Relaxed structures from a DFT study of Mn on Ru's site at the coherent twin boundary on (111) in Ru (Fm-3m)

They can include metastable forms and reference structures, such as a clean host or a free molecule. Learned potentials proposed many of the starting structures, and made any amorphous part.

A guest at one site (MnRu191, net moment 2.3 μB), relaxed in r2SCAN:
192
Lattice="8.0305 -4.6364 0 0 9.2729 0 0 0 34.8831" pbc="T T T"
Ru 4.015 -2.318 0.041
Ru 6.683 -2.302 0.041
Mn 0 0 0.041
Ru 2.695 0 0.041
Ru 5.354 0 0.041
Ru 1.348 2.334 0.041
Ru 4.015 2.318 0.041
Ru 6.683 2.302 0.041
Ru 0 4.636 0.041
Ru 2.677 4.636 0.041
Ru 5.335 4.636 0.041
Ru 1.348 6.939 0.041
Ru 5.364 -3.097 2.223
Ru 1.347 -0.778 2.245
Ru 4.011 -0.774 2.234
Ru 6.695 -0.776 2.234
Ru 2.666 1.539 2.223
Ru 5.355 1.55 2.234
Ru 0 1.556 2.245
Ru 1.335 3.86 2.234
Ru 4.02 3.863 2.234
Ru 6.683 3.859 2.245
Ru 0 6.194 2.223
Ru 2.676 6.186 2.234
Ru 6.696 -3.866 4.399
Ru 2.674 -1.544 4.39
Ru 5.35 -1.543 4.401
Ru 1.335 0.771 4.399
Ru 4.019 0.774 4.401
Ru 6.691 0.768 4.401
Ru 0 3.088 4.39
Ru 2.68 3.094 4.401
Ru 5.356 3.092 4.39
Ru 1.339 5.405 4.401
Ru 4.011 5.411 4.401
Ru 0 7.732 4.399
Ru 4.018 -2.32 6.626
Ru 6.691 -2.319 6.626
Ru 0 0 6.627
Ru 2.677 0.002 6.626
Ru 5.354 0 6.617
Ru 1.34 2.318 6.626
Ru 4.013 2.317 6.626
Ru 6.693 2.317 6.626
Ru 0 4.639 6.626
Ru 2.677 4.636 6.617
Ru 5.353 4.638 6.626
Ru 1.337 6.953 6.626
Ru 5.354 -3.091 8.762
Ru 1.339 -0.773 8.763
Ru 4.016 -0.773 8.762
Ru 6.692 -0.772 8.762
Ru 0 1.546 8.763
Ru 2.677 1.546 8.762
Ru 5.353 1.545 8.762
Ru 1.339 3.864 8.762
Ru 4.015 3.864 8.762
Ru 6.692 3.864 8.763
Ru 0 6.182 8.762
Ru 2.677 6.182 8.762
Ru 4.014 -2.318 10.899
Ru 6.692 -2.318 10.899
Ru 0 0 10.9
Ru 2.677 0 10.899
Ru 5.354 0 10.898
Ru 1.338 2.319 10.899
Ru 4.016 2.319 10.899
Ru 6.692 2.318 10.899
Ru 0 4.635 10.899
Ru 2.677 4.636 10.898
Ru 5.353 4.636 10.899
Ru 1.339 6.955 10.899
Ru 6.692 -3.864 13.126
Ru 2.677 -1.545 13.125
Ru 5.353 -1.546 13.126
Ru 1.339 0.773 13.126
Ru 4.015 0.773 13.126
Ru 6.692 0.772 13.126
Ru 0 3.091 13.125
Ru 2.677 3.091 13.126
Ru 5.354 3.091 13.125
Ru 1.338 5.409 13.126
Ru 4.015 5.41 13.126
Ru 0 7.727 13.126
Ru 5.354 -3.091 15.291
Ru 1.338 -0.773 15.292
Ru 4.015 -0.773 15.291
Ru 6.692 -0.773 15.291
Ru 0 1.545 15.292
Ru 2.677 1.546 15.291
Ru 5.354 1.545 15.291
Ru 1.338 3.864 15.291
Ru 4.015 3.864 15.291
Ru 6.692 3.864 15.292
Ru 0 6.182 15.291
Ru 2.677 6.182 15.291
Ru 4.015 -2.318 17.482
Ru 6.692 -2.318 17.482
Ru 0 0 17.482
Ru 2.677 0 17.482
Ru 5.354 0 17.482
Ru 1.338 2.318 17.482
Ru 4.015 2.318 17.482
Ru 6.692 2.318 17.482
Ru 0 4.636 17.482
Ru 2.677 4.636 17.482
Ru 5.354 4.636 17.482
Ru 1.338 6.955 17.482
Ru 6.692 -3.864 19.673
Ru 2.677 -1.546 19.674
Ru 5.354 -1.545 19.673
Ru 1.338 0.773 19.673
Ru 4.015 0.773 19.673
Ru 6.692 0.773 19.673
Ru 0 3.091 19.674
Ru 2.677 3.091 19.673
Ru 5.354 3.091 19.674
Ru 1.338 5.409 19.673
Ru 4.015 5.409 19.673
Ru 0 7.728 19.673
Ru 5.354 -3.091 21.839
Ru 1.339 -0.773 21.839
Ru 4.015 -0.773 21.839
Ru 6.692 -0.772 21.839
Ru 0 1.546 21.839
Ru 2.677 1.545 21.839
Ru 5.353 1.546 21.839
Ru 1.338 3.864 21.839
Ru 4.015 3.863 21.839
Ru 6.692 3.864 21.839
Ru 0 6.182 21.839
Ru 2.677 6.182 21.839
Ru 4.016 -2.319 24.065
Ru 6.692 -2.318 24.065
Ru 0 0 24.065
Ru 2.677 0 24.065
Ru 5.354 0 24.067
Ru 1.339 2.318 24.065
Ru 4.014 2.318 24.065
Ru 6.692 2.318 24.065
Ru 0 4.637 24.065
Ru 2.677 4.636 24.067
Ru 5.353 4.637 24.065
Ru 1.338 6.954 24.065
Ru 6.692 -3.864 26.202
Ru 2.677 -1.546 26.203
Ru 5.353 -1.545 26.203
Ru 1.339 0.773 26.202
Ru 4.016 0.773 26.203
Ru 6.692 0.772 26.203
Ru 0 3.091 26.203
Ru 2.677 3.091 26.203
Ru 5.354 3.091 26.203
Ru 1.339 5.409 26.203
Ru 4.015 5.409 26.203
Ru 0 7.727 26.202
Ru 4.013 -2.317 28.339
Ru 6.693 -2.317 28.339
Ru 0 0 28.338
Ru 2.677 -0.002 28.339
Ru 5.354 0 28.348
Ru 1.337 2.319 28.339
Ru 4.018 2.32 28.339
Ru 6.691 2.319 28.339
Ru 0 4.634 28.339
Ru 2.677 4.636 28.348
Ru 5.353 4.635 28.339
Ru 1.34 6.955 28.339
Ru 5.356 -3.092 30.575
Ru 1.335 -0.771 30.566
Ru 4.019 -0.774 30.563
Ru 6.691 -0.768 30.563
Ru 0 1.541 30.566
Ru 2.674 1.544 30.575
Ru 5.35 1.543 30.563
Ru 1.339 3.868 30.563
Ru 4.011 3.862 30.563
Ru 6.696 3.866 30.566
Ru 0 6.185 30.575
Ru 2.68 6.179 30.563
Ru 6.683 -3.859 32.719
Ru 2.666 -1.539 32.742
Ru 5.355 -1.55 32.73
Ru 1.347 0.778 32.719
Ru 4.011 0.774 32.73
Ru 6.695 0.776 32.73
Ru 0 3.079 32.742
Ru 2.676 3.087 32.73
Ru 5.364 3.097 32.742
Ru 1.335 5.412 32.73
Ru 4.02 5.41 32.73
Ru 0 7.717 32.719
